Relaxed crystal structures

MnO (Fm-3m), relaxed in PBE+U:
{"group": "Fm-3m", "cell": {"a": 4.51}, "sites": [["Mn", "4a", 0, 0, 0], ["O", "4b", 0.5, 0.5, 0.5]]}
